Relaxed crystal structures

Sr2Pt4As3 (I-4m2), relaxed in r2SCAN:
{"group": "I-4m2", "cell": {"a": 4.316, "c": 19.993}, "sites": [["Sr", "4e", 0, 0, 0.1285], ["Pt", "4e", 0, 0, 0.3062], ["Pt", "4f", 0, 0.5, 0.4998], ["As", "2c", 0, 0.5, 0.25], ["As", "4e", 0, 0, 0.4274]]}

SrPtAs (I41md), relaxed in r2SCAN:
{"group": "I4_1md", "cell": {"a": 4.316, "c": 14.939}, "sites": [["Sr", "4a", 0, 0, 0], ["Pt", "4a", 0, 0, 0.5843], ["As", "4a", 0, 0, 0.4182]]}

Sr2PtAs (Fm-3m), relaxed in r2SCAN:
{"group": "Fm-3m", "cell": {"a": 7.458}, "sites": [["Sr", "8c", 0.25, 0.25, 0.25], ["Pt", "4a", 0, 0, 0], ["As", "4b", 0.5, 0.5, 0.5]]}

SrPt (Cmcm), relaxed in r2SCAN:
{"group": "Cmcm", "cell": {"a": 4.241, "b": 11.098, "c": 4.491}, "sites": [["Sr", "4c", 0, 0.1411, 0.25], ["Pt", "4c", 0, 0.429, 0.25]]}

SrPtAs (P63/mmc), relaxed in PBEsol:
{"group": "P6_3/mmc", "cell": {"a": 4.24, "c": 8.905}, "sites": [["Sr", "2a", 0, 0, 0], ["Pt", "2c", "1/3", "2/3", 0.25], ["As", "2d", "1/3", "2/3", 0.75]]}

Sr2Pt (R-3m), relaxed in PBEsol:
{"group": "R-3m", "cell": {"a": 4.382, "c": 19.865}, "sites": [["Sr", "6c", 0, 0, 0.2553], ["Pt", "3a", 0, 0, 0]]}

SrPtAs (P213), relaxed in PBEsol:
{"group": "P2_13", "cell": {"a": 6.546}, "sites": [["Sr", "4a", 0.1025, 0.1025, 0.1025], ["Pt", "4a", 0.4148, 0.4148, 0.4148], ["As", "4a", 0.8173, 0.8173, 0.8173]]}

Sr2Pt (R-3m), relaxed in r2SCAN:
{"group": "R-3m", "cell": {"a": 4.41, "c": 20.708}, "sites": [["Sr", "6c", 0, 0, 0.2562], ["Pt", "3a", 0, 0, 0]]}

Sr2Pt (Fm-3m), relaxed in PBEsol:
{"group": "Fm-3m", "cell": {"a": 7.265}, "sites": [["Sr", "8c", 0.25, 0.25, 0.25], ["Pt", "4a", 0, 0, 0]]}
